Relaxed surfaces of BiScS2 (C2/c)

Miller indices refer to the conventional cell with roughly a = 17.0 Å, b = 3.7 Å, c = 6.4 Å, beta = 97.2°. A slab's termination, or an adsorbate's site, needn't be the most stable one. Unless it was free, the lattice is the bulk crystal's, which may come from another functional.

A (10-1) slab (6 Bi, 12 S and 6 Sc atoms), relaxed in RPBE:
24
Lattice="3.7418 0 0 0 17.522 0 0 0 22.6064" pbc="T T F"
S 0.914 5.68 7.319
S 0.957 14.441 7.319
Sc 2.801 4.254 8.34
Sc 2.812 13.015 8.34
Bi 0.807 8.133 8.354
Bi 1.064 16.894 8.354
S 0.94 2.524 8.754
S 0.931 11.285 8.754
S 2.813 4.86 10.753
S 2.799 13.621 10.753
Sc 0.935 3.176 11.303
Bi 3.184 7.556 11.303
Sc 0.935 11.937 11.303
Bi 2.428 16.317 11.303
S 2.799 1.492 11.853
S 2.813 10.253 11.853
S 0.931 3.828 13.852
S 0.94 12.589 13.852
Sc 2.812 2.098 14.266
Bi 0.807 6.98 14.252
Sc 2.801 10.859 14.266
Bi 1.064 15.741 14.252
S 0.957 0.672 15.287
S 0.914 9.433 15.287

A (10-1) slab with C added as an adsorbate (12 Bi, 1 C, 24 S and 12 Sc atoms), relaxed in RPBE with the first 28 atoms held:
49
Lattice="7.4837 0 0 0 17.522 0 0 0 22.6064" pbc="T T F"
S 0.914 5.68 6.069
S 4.655 5.68 6.069
S 0.957 14.441 6.069
S 4.699 14.441 6.069
Sc 2.801 4.254 7.09
Sc 6.543 4.254 7.09
Bi 0.807 8.133 7.104
Bi 4.549 8.133 7.104
Sc 2.812 13.015 7.09
Sc 6.553 13.015 7.09
Bi 1.064 16.894 7.104
Bi 4.806 16.894 7.104
S 0.94 2.524 7.504
S 4.682 2.524 7.504
S 0.931 11.285 7.504
S 4.673 11.285 7.504
S 2.813 4.86 9.503
S 6.555 4.86 9.503
S 2.799 13.621 9.503
S 6.541 13.621 9.503
Sc 0.935 3.176 10.053
Sc 4.677 3.176 10.053
Bi 3.184 7.556 10.053
Bi 6.926 7.556 10.053
Sc 0.935 11.937 10.053
Sc 4.677 11.937 10.053
Bi 2.428 16.317 10.053
Bi 6.17 16.317 10.053
S 2.809 10.242 10.596
S 6.548 10.239 10.581
S 2.797 1.549 10.669
S 6.533 1.495 10.676
C 2.46 15.83 12.251
S 0.877 3.913 12.567
S 4.657 3.923 12.6
S 0.91 12.53 12.601
S 4.657 12.555 12.589
Sc 2.772 10.848 13.017
Sc 6.53 10.851 13.008
Sc 2.779 2.235 13.081
Sc 6.493 2.194 13.094
Bi 0.448 6.969 13.065
Bi 4.762 7.031 13.084
Bi 4.486 15.855 13.076
Bi 0.688 16.048 13.422
S 0.866 9.398 14.055
S 4.654 9.47 14.119
S 4.621 0.838 14.153
S 0.899 1.018 14.367

A (10-1) slab with C added as an adsorbate (12 Bi, 1 C, 24 S and 12 Sc atoms), relaxed in RPBE with the first 28 atoms held:
49
Lattice="7.4837 0 0 0 17.522 0 0 0 22.6064" pbc="T T F"
S 0.914 5.68 6.069
S 4.655 5.68 6.069
S 0.957 14.441 6.069
S 4.699 14.441 6.069
Sc 2.801 4.254 7.09
Sc 6.543 4.254 7.09
Bi 0.807 8.133 7.104
Bi 4.549 8.133 7.104
Sc 2.812 13.015 7.09
Sc 6.553 13.015 7.09
Bi 1.064 16.894 7.104
Bi 4.806 16.894 7.104
S 0.94 2.524 7.504
S 4.682 2.524 7.504
S 0.931 11.285 7.504
S 4.673 11.285 7.504
S 2.813 4.86 9.503
S 6.555 4.86 9.503
S 2.799 13.621 9.503
S 6.541 13.621 9.503
Sc 0.935 3.176 10.053
Sc 4.677 3.176 10.053
Bi 3.184 7.556 10.053
Bi 6.926 7.556 10.053
Sc 0.935 11.937 10.053
Sc 4.677 11.937 10.053
Bi 2.428 16.317 10.053
Bi 6.17 16.317 10.053
S 2.807 1.485 10.592
S 6.543 1.479 10.587
S 2.823 10.249 10.628
S 6.543 10.252 10.61
S 0.931 3.763 12.609
S 4.71 3.796 12.604
S 0.926 12.609 12.552
S 4.69 12.554 12.613
Sc 6.573 2.049 13.013
Sc 2.824 2.096 13.013
Bi 0.448 7.192 13.012
Sc 6.58 10.889 13.024
Bi 4.757 7.058 13.116
Bi 1.421 15.708 13.055
Bi 4.589 15.723 13.081
Sc 2.699 10.836 13.15
C 1.024 9.32 13.512
S 1.011 0.613 14.036
S 4.689 0.666 14.077
S 4.707 9.47 14.132
S 0.999 10.088 15.037

A (10-1) slab (12 Bi, 24 S and 12 Sc atoms), relaxed in RPBE with the first 28 atoms held:
48
Lattice="7.4837 0 0 0 17.522 0 0 0 22.6064" pbc="T T F"
S 0.914 5.68 6.069
S 4.655 5.68 6.069
S 0.957 14.441 6.069
S 4.699 14.441 6.069
Sc 2.801 4.254 7.09
Sc 6.543 4.254 7.09
Bi 0.807 8.133 7.104
Bi 4.549 8.133 7.104
Sc 2.812 13.015 7.09
Sc 6.553 13.015 7.09
Bi 1.064 16.894 7.104
Bi 4.806 16.894 7.104
S 0.94 2.524 7.504
S 4.682 2.524 7.504
S 0.931 11.285 7.504
S 4.673 11.285 7.504
S 2.813 4.86 9.503
S 6.555 4.86 9.503
S 2.799 13.621 9.503
S 6.541 13.621 9.503
Sc 0.935 3.176 10.053
Sc 4.677 3.176 10.053
Bi 3.184 7.556 10.053
Bi 6.926 7.556 10.053
Sc 0.935 11.937 10.053
Sc 4.677 11.937 10.053
Bi 2.428 16.317 10.053
Bi 6.17 16.317 10.053
S 2.8 1.495 10.619
S 6.542 1.484 10.607
S 2.814 10.246 10.606
S 6.556 10.257 10.618
S 0.906 3.824 12.616
S 4.702 3.835 12.597
S 0.966 12.584 12.619
S 4.653 12.596 12.597
Sc 2.816 2.134 13.032
Sc 6.553 2.076 13.027
Sc 2.803 10.835 13.027
Sc 6.54 10.896 13.032
Bi 0.455 6.971 13.078
Bi 4.787 7.021 13.116
Bi 1.421 15.727 13.078
Bi 4.569 15.78 13.113
S 0.995 0.66 14.031
S 0.878 9.422 14.035
S 4.67 0.728 14.114
S 4.687 9.491 14.117

A (111) slab (6 Bi, 12 S and 6 Sc atoms), relaxed in RPBE with the first 8 atoms held:
24
Lattice="7.5055 0 0 -0.0126 8.7617 0 0 0 22.5977" pbc="T T F"
S 0.95 4.025 10.619
S 4.718 4.032 10.593
Bi 4.834 6.813 11.082
Sc 2.835 2.377 11.299
Sc 6.588 2.377 11.299
Bi 0.824 6.702 11.516
S 0.953 0.721 12.005
S 4.721 0.728 11.979
S 2.82 4.778 7.284
S 6.614 4.767 7.253
Sc 4.713 3.33 8.235
Sc 0.964 3.32 8.254
Bi 6.85 7.231 8.309
Bi 2.57 7.218 8.412
S 2.834 1.604 8.773
S 6.596 1.6 8.758
S 2.837 3.149 13.825
S 6.58 3.153 13.84
Bi 3.088 6.297 14.186
Sc 4.707 1.434 14.343
Bi 6.314 6.284 14.288
Sc 0.958 1.423 14.363
S 2.838 8.737 15.314
S 6.55 8.748 15.345

A (111) slab (6 Bi, 12 S and 6 Sc atoms), relaxed in RPBE with the first 14 atoms held:
24
Lattice="7.5055 0 0 -0.0126 8.7617 0 0 0 22.5977" pbc="T T F"
S 2.82 4.778 6.034
S 6.614 4.767 6.003
Sc 0.964 3.32 7.004
Sc 4.713 3.33 6.985
Bi 6.85 7.231 7.059
Bi 2.57 7.218 7.162
S 2.834 1.604 7.523
S 6.596 1.6 7.508
S 4.718 4.032 9.343
S 0.95 4.025 9.369
Bi 4.834 6.813 9.832
Sc 2.835 2.377 10.049
Sc 6.588 2.377 10.049
Bi 0.824 6.702 10.266
S 0.951 0.68 10.621
S 4.716 0.7 10.596
S 2.833 3.052 12.569
S 6.578 3.054 12.582
Bi 3.077 6.219 12.896
Sc 0.955 1.309 13.02
Sc 4.703 1.32 13.005
Bi 6.312 6.203 13.005
S 2.834 8.648 14.009
S 6.547 8.659 14.039

A (111) slab with C added as an adsorbate (6 Bi, 1 C, 12 S and 6 Sc atoms), relaxed in RPBE with the first 14 atoms held:
25
Lattice="7.5055 0 0 -0.0126 8.7617 0 0 0 22.5977" pbc="T T F"
S 2.82 4.778 6.034
S 6.614 4.767 6.003
Sc 0.964 3.32 7.004
Sc 4.713 3.33 6.985
Bi 6.85 7.231 7.059
Bi 2.57 7.218 7.162
S 2.834 1.604 7.523
S 6.596 1.6 7.508
S 4.718 4.032 9.343
S 0.95 4.025 9.369
Bi 4.834 6.813 9.832
Sc 2.835 2.377 10.049
Sc 6.588 2.377 10.049
Bi 0.824 6.702 10.266
S 0.941 0.709 10.644
S 4.716 0.695 10.703
S 6.555 3.128 12.511
Bi 3.106 6.145 12.536
S 2.793 3.003 12.572
Sc 0.854 1.388 13.088
Sc 4.745 1.487 13.076
Bi 7.47 6.976 13.602
C 2.044 7.863 13.622
S 2.696 0.342 14.635
S 6.482 0.426 14.621

A (111) slab with C added as an adsorbate (6 Bi, 1 C, 12 S and 6 Sc atoms), relaxed in RPBE with the first 14 atoms held:
25
Lattice="7.5055 0 0 -0.0126 8.7617 0 0 0 22.5977" pbc="T T F"
S 2.82 4.778 6.034
S 6.614 4.767 6.003
Sc 0.964 3.32 7.004
Sc 4.713 3.33 6.985
Bi 6.85 7.231 7.059
Bi 2.57 7.218 7.162
S 2.834 1.604 7.523
S 6.596 1.6 7.508
S 4.718 4.032 9.343
S 0.95 4.025 9.369
Bi 4.834 6.813 9.832
Sc 2.835 2.377 10.049
Sc 6.588 2.377 10.049
Bi 0.824 6.702 10.266
S 0.941 0.679 10.606
S 4.731 0.687 10.628
S 2.826 3.039 12.511
S 6.644 3.029 12.584
Sc 1 1.345 13.008
Bi 2.478 6.41 13.042
Sc 4.632 1.325 13.15
Bi 6.902 6.249 13.279
C 2.999 8.559 13.538
S 6.653 8.707 14.162
S 2.938 0.576 15.05

A (111) slab (6 Bi, 12 S and 6 Sc atoms), relaxed in RPBE with the first 14 atoms held:
24
Lattice="7.5055 0 0 -0.0126 8.7617 0 0 0 22.5977" pbc="T T F"
S 2.82 4.778 6.034
S 6.614 4.767 6.003
Sc 0.964 3.32 7.004
Sc 4.713 3.33 6.985
Bi 6.85 7.231 7.059
Bi 2.57 7.218 7.162
S 2.834 1.604 7.523
S 6.596 1.6 7.508
S 4.718 4.032 9.343
S 0.95 4.025 9.369
Bi 4.834 6.813 9.832
Sc 2.835 2.377 10.049
Sc 6.588 2.377 10.049
Bi 0.824 6.702 10.266
S 0.947 0.685 10.626
S 4.712 0.694 10.624
S 2.817 3.055 12.576
S 6.565 3.065 12.575
Sc 0.934 1.346 13.027
Sc 4.689 1.326 13.032
Bi 2.382 6.216 13.129
Bi 6.765 6.241 13.205
S 2.764 8.688 14.068
S 6.568 8.734 14.134

A (111) slab (8 Bi, 16 S and 8 Sc atoms), relaxed in r2SCAN+rVV10 with the first 16 atoms held:
32
Lattice="7.343 0 0 -0.0184 8.6495 0 0 0 25.485" pbc="T T F"
S 0.941 4.026 10.542
S 4.624 4.03 10.524
Bi 4.73 6.759 11.004
Sc 2.784 2.384 11.206
Sc 6.456 2.384 11.206
Bi 0.82 6.658 11.407
S 0.944 0.737 11.887
S 4.627 0.742 11.869
S 6.465 3.249 13.616
S 2.804 3.254 13.598
Bi 2.91 5.983 14.078
Sc 0.964 1.607 14.279
Sc 4.636 1.607 14.279
Bi 6.343 5.881 14.481
S 2.788 8.615 14.943
S 6.449 8.611 14.961
S 6.375 4.77 7.234
S 2.686 4.89 7.417
Sc 0.875 3.342 8.197
Sc 4.554 3.34 8.19
Bi 6.309 7.255 8.251
Bi 2.283 7.246 8.611
S 2.716 1.626 8.691
S 6.4 1.612 8.709
S 1.033 2.365 16.794
S 4.692 2.38 16.776
Bi 1.447 5.395 16.874
Bi 4.764 5.386 17.234
Sc 2.873 0.649 17.287
Sc 6.538 0.652 17.295
S 1.044 7.75 18.068
S 4.698 7.87 18.251

A (511) slab (10 Bi, 20 S and 10 Sc atoms), relaxed in r2SCAN+rVV10 with the first 8 atoms held:
40
Lattice="7.343 0 0 3.6213 11.9114 0 0 0 24.3868" pbc="T T F"
S 4.566 8.225 11.928
S 8.248 8.238 11.914
Bi 6.55 4.179 12.047
Sc 6.405 9.987 12.193
Sc 10.077 9.987 12.193
Bi 2.64 3.884 12.34
S 4.563 11.735 12.473
S 8.245 11.749 12.459
S 1.007 1.162 7.468
S 4.688 1.168 7.455
S 8.404 4.613 7.747
S 4.709 4.638 7.838
Sc 2.85 2.82 7.933
Bi 2.849 8.52 7.944
Sc 6.531 2.835 7.954
Bi 5.98 8.146 8.269
S 6.373 10.396 9.607
S 10.103 10.463 9.627
Sc 4.631 0.338 9.821
Bi 8.684 6.354 9.755
Sc 0.981 0.37 9.859
Bi 4.621 6.005 10.148
S 2.826 2.058 10.303
S 6.469 2.058 10.306
S 2.721 6.005 14.081
S 6.364 6.004 14.084
Bi 4.569 2.058 14.239
Sc 8.209 7.692 14.528
Bi 7.848 1.709 14.632
Sc 4.559 7.724 14.566
S 10.051 9.51 14.76
S 6.438 9.577 14.78
Bi 6.83 11.827 16.118
Sc 2.658 5.227 16.432
Bi 9.962 11.454 16.442
S 4.481 3.424 16.549
Sc 6.34 5.243 16.454
S 8.128 3.45 16.64
S 4.502 6.895 16.932
S 8.183 6.901 16.919

A (10-1) slab (8 Bi, 16 S and 8 Sc atoms), relaxed in r2SCAN+rVV10:
32
Lattice="3.6556 0 0 0 17.2969 0 0 0 25.5313" pbc="T T F"
S 0.709 5.759 7.358
S 1.119 14.408 7.358
Sc 2.54 4.303 8.291
Sc 2.944 12.951 8.291
Bi 0.725 8.158 8.464
Bi 1.103 16.806 8.464
S 0.717 2.549 8.674
S 1.111 11.198 8.674
S 2.528 4.89 10.673
S 2.956 13.539 10.673
Sc 0.696 3.164 11.16
Bi 2.914 7.578 11.235
Sc 1.132 11.813 11.16
Bi 2.569 16.226 11.235
S 2.515 1.577 11.887
S 2.968 10.226 11.887
S 0.687 3.958 13.644
S 1.14 12.607 13.644
Bi 0.742 6.606 14.296
Bi 1.086 15.254 14.296
Sc 2.523 2.371 14.372
Sc 2.96 11.02 14.372
S 0.7 0.645 14.859
S 1.128 9.294 14.859
S 2.544 2.986 16.857
S 2.939 11.635 16.857
Bi 2.931 6.026 17.068
Bi 2.553 14.675 17.068
Sc 0.712 1.233 17.24
Sc 1.116 9.881 17.24
S 2.947 8.425 18.173
S 2.537 17.073 18.173

A (30-1) slab (10 Bi, 20 S and 10 Sc atoms), relaxed in r2SCAN+rVV10:
40
Lattice="3.6556 0 0 0 23.8558 0 0 0 24.389" pbc="T T F"
S 2.735 0.599 7.378
S 2.748 12.527 7.378
Sc 0.907 2.245 7.942
S 2.732 4.059 7.87
Sc 0.921 14.173 7.942
S 2.751 15.986 7.87
Bi 0.922 7.521 8.223
Bi 0.906 19.449 8.223
S 0.916 9.738 9.586
S 0.911 21.666 9.586
Sc 2.744 11.622 9.715
Sc 2.74 23.55 9.715
Bi 2.721 5.581 10.078
Bi 2.762 17.508 10.078
S 0.913 1.398 10.263
S 0.915 13.326 10.263
S 2.741 7.604 12.112
S 2.743 19.531 12.112
Bi 0.939 3.397 12.194
Sc 0.914 9.36 12.194
Bi 0.889 15.324 12.194
Sc 0.914 21.288 12.194
S 2.743 11.117 12.277
S 2.741 23.045 12.277
S 0.913 5.395 14.126
S 0.915 17.323 14.126
Bi 2.721 1.213 14.311
Bi 2.762 13.14 14.311
Sc 2.74 7.099 14.674
Sc 2.744 19.027 14.674
S 0.911 8.983 14.803
S 0.916 20.911 14.803
Bi 0.906 11.2 16.166
Bi 0.922 23.128 16.166
Sc 0.907 4.548 16.447
Sc 0.921 16.476 16.447
S 2.732 2.734 16.519
S 2.751 14.662 16.519
S 2.735 6.194 17.011
S 2.748 18.122 17.011

A (311) slab (8 Bi, 16 S and 8 Sc atoms), relaxed in r2SCAN+rVV10 with the first 14 atoms held:
32
Lattice="7.343 0 0 1.8015 9.9144 0 0 0 25.2754" pbc="T T F"
S 0.941 1.65 11.175
S 4.624 1.66 11.159
Sc 4.586 9.798 11.297
Sc 8.257 9.798 11.297
S 2.746 8.022 11.434
S 6.428 8.032 11.418
Bi 4.73 4.106 12.462
Bi 0.82 3.885 12.813
S 4.605 9.884 13.841
S 8.266 9.874 13.857
Sc 2.766 8.107 13.979
Sc 6.437 8.107 13.979
S 4.608 6.341 14.1
S 8.269 6.331 14.116
Bi 4.532 7.123 8.035
S 6.433 3.434 8.24
S 2.772 3.324 8.266
Sc 0.859 1.728 8.719
Sc 4.683 1.709 8.71
S 4.566 9.715 8.668
S 8.252 9.867 8.67
Bi 6.514 5.596 9.933
Bi 2.65 5.5 9.96
Bi 6.379 2.395 15.342
Bi 2.9 2.491 15.316
Sc 4.691 6.263 16.556
Sc 8.21 6.282 16.566
S 6.442 8.038 16.606
S 2.785 8.19 16.607
S 6.46 4.557 17.035
S 2.778 4.667 17.009
Bi 1.018 0.868 17.24

A (11-1) slab (8 Bi, 16 S and 8 Sc atoms), relaxed in r2SCAN+rVV10 with the first 10 atoms held:
32
Lattice="7.343 0 0 -1.8383 8.4519 0 0 0 27.0707" pbc="T T F"
Sc 0.964 5.41 11.962
Sc 4.636 5.41 11.962
S -0.875 4.124 13.196
S 2.807 4.122 13.177
Bi 2.928 1.356 13.329
Bi 6.361 1.407 13.741
S 0.984 7.091 13.874
S 4.645 7.093 13.893
Sc -0.856 5.805 15.108
Sc 2.816 5.805 15.108
S 4.616 6.402 7.468
S 0.936 6.764 7.673
Bi 2.694 0.817 8.126
Sc -0.966 5.501 8.804
Sc 2.855 5.516 8.803
S 0.955 3.934 9.744
S 4.607 3.91 9.874
Bi 0.806 1.203 10.518
Bi 4.694 1.161 10.485
S -0.892 6.849 10.884
S 2.807 6.851 10.888
S 1.001 4.366 16.187
S 4.645 4.364 16.183
Bi 1.141 1.56 16.553
Bi 4.596 1.602 16.586
S 2.845 7.305 17.197
S -0.846 7.281 17.327
Sc 1.075 5.714 18.267
Sc 4.597 5.699 18.268
Bi 6.596 1.946 18.945
S -0.828 4.451 19.397
S 2.835 4.813 19.602

A (100) slab (8 Bi, 16 S and 8 Sc atoms), relaxed in r2SCAN+rVV10:
32
Lattice="3.6556 0 0 0 12.7368 0 0 0 31.6723" pbc="T T F"
Bi 3.315 4.64 7.842
Bi 0.38 1.684 7.894
S 0.936 7.871 10.061
S 2.739 11.24 10.177
S 2.804 4.676 10.322
S 0.884 1.651 10.375
Sc 2.761 9.041 11.346
Sc 0.949 5.984 11.624
Sc 0.906 12.097 11.649
Sc 2.749 2.631 11.919
S 2.771 6.999 13.016
S 0.938 9.961 12.982
S 2.723 0.488 13.162
S 0.933 3.825 13.163
Bi 2.595 7.046 15.718
Bi 1.043 9.898 15.68
Bi 2.612 0.698 15.992
Bi 1.061 3.55 15.954
S 2.723 6.77 18.51
S 0.932 10.108 18.511
S 2.717 0.635 18.691
S 0.885 3.597 18.656
Sc 0.906 7.965 19.753
Sc 2.707 4.612 20.049
Sc 2.75 11.235 20.023
Sc 0.895 1.555 20.326
S 2.772 8.945 21.298
S 0.852 5.92 21.351
S 0.917 12.093 21.495
S 2.72 2.725 21.611
Bi 0.34 5.956 23.831
Bi 3.275 8.912 23.779

A (20-1) slab (12 Bi, 24 S and 12 Sc atoms), relaxed in r2SCAN+rVV10:
48
Lattice="3.6556 0 0 0 19.839 0 0 0 31.052" pbc="T T F"
Bi 2.513 17.077 8.083
S 1.109 13.575 8.412
S 2.633 3.224 8.504
S 1.081 10.113 8.764
Sc 0.798 1.639 8.949
S 2.606 19.587 8.861
Sc 2.913 11.829 8.96
Bi 2.821 5.354 10.321
Bi 1.097 15.415 10.307
Sc 1.062 9.727 11.245
S 0.781 1.638 11.39
S 2.888 11.549 11.414
S 2.885 7.941 11.521
Sc 2.613 19.678 11.568
S 0.785 17.966 11.657
Bi 0.707 4.043 12.847
Bi 2.592 13.778 13.024
S 1.048 9.843 13.894
Sc 2.866 8.087 14.093
S 2.617 19.801 14.086
Sc 0.781 18.015 14.2
S 2.603 16.229 14.31
S 1.023 6.301 14.356
Bi 1.084 12.112 15.439
Bi 2.912 2.341 15.613
S 2.851 8.151 16.696
S 0.775 18.062 16.742
Sc 2.609 16.277 16.852
Sc 1.038 6.366 16.959
S 0.789 14.49 16.966
S 2.876 4.609 17.158
Bi 0.764 0.675 18.028
Bi 2.535 10.409 18.205
S 2.613 16.326 19.395
S 1.057 6.512 19.531
Sc 0.785 14.613 19.484
S 1.06 2.903 19.638
S 2.608 12.814 19.662
Sc 2.89 4.726 19.807
Bi 0.994 9.099 20.731
Bi 2.925 18.876 20.745
Sc 1.085 2.624 22.092
Sc 2.626 12.813 22.103
S 0.778 14.705 22.191
S 2.908 4.339 22.288
S 0.805 11.229 22.548
S 2.937 0.877 22.64
Bi 0.685 17.214 22.969

A (20-1) slab (16 Bi, 32 S and 16 Sc atoms), relaxed in r2SCAN+rVV10:
64
Lattice="3.6556 0 0 0 19.839 0 0 0 36.436" pbc="T T F"
Bi 2.548 17.017 8.137
S 1.087 13.599 8.382
S 2.613 3.196 8.553
S 1.059 10.137 8.738
Sc 2.89 11.849 8.934
S 2.605 19.551 8.876
Sc 0.789 1.6 8.984
Bi 1.058 15.384 10.336
Bi 2.664 5.31 10.368
Sc 1.039 9.75 11.221
S 0.798 1.591 11.419
S 2.868 11.576 11.389
S 2.858 7.963 11.476
Sc 2.619 19.633 11.575
S 0.791 17.92 11.686
Bi 1.124 4 12.881
Bi 2.596 13.755 13.076
S 1.04 9.881 13.872
Sc 2.867 8.131 14.045
S 2.615 19.756 14.093
Sc 0.792 17.977 14.233
S 1.045 6.328 14.259
S 2.621 16.208 14.361
Bi 0.973 12.14 15.493
Bi 2.531 2.206 15.67
S 2.848 8.146 16.639
Sc 1.014 6.373 16.836
S 0.822 18.094 16.773
Sc 2.649 16.31 16.912
S 2.83 4.592 17.038
S 0.825 14.522 16.982
Bi 1.013 0.644 18.186
Bi 2.841 10.407 18.25
S 1.002 6.459 19.398
Sc 0.821 14.58 19.524
S 2.653 16.368 19.454
Sc 2.841 4.678 19.6
S 2.65 12.796 19.663
S 1.02 2.905 19.797
Bi 0.703 8.845 20.766
Bi 2.801 18.75 20.943
S 0.793 14.682 22.075
S 2.873 4.723 22.177
Sc 2.62 12.913 22.203
S 0.788 11.134 22.343
Sc 1.039 2.92 22.391
S 2.867 1.17 22.564
Bi 0.768 17.135 23.36
Bi 2.951 7.051 23.555
S 2.619 12.969 24.75
Sc 0.791 11.257 24.861
S 1.03 3.087 24.96
S 2.625 9.46 25.017
S 1.04 19.314 25.047
Sc 2.867 1.301 25.215
Bi 0.836 5.741 26.068
Bi 2.886 15.505 26.1
Sc 2.617 9.451 27.452
Sc 1.062 19.041 27.502
S 0.778 11.339 27.56
S 2.887 0.913 27.698
S 0.786 7.855 27.883
S 2.915 17.291 28.054
Bi 0.721 13.873 28.299
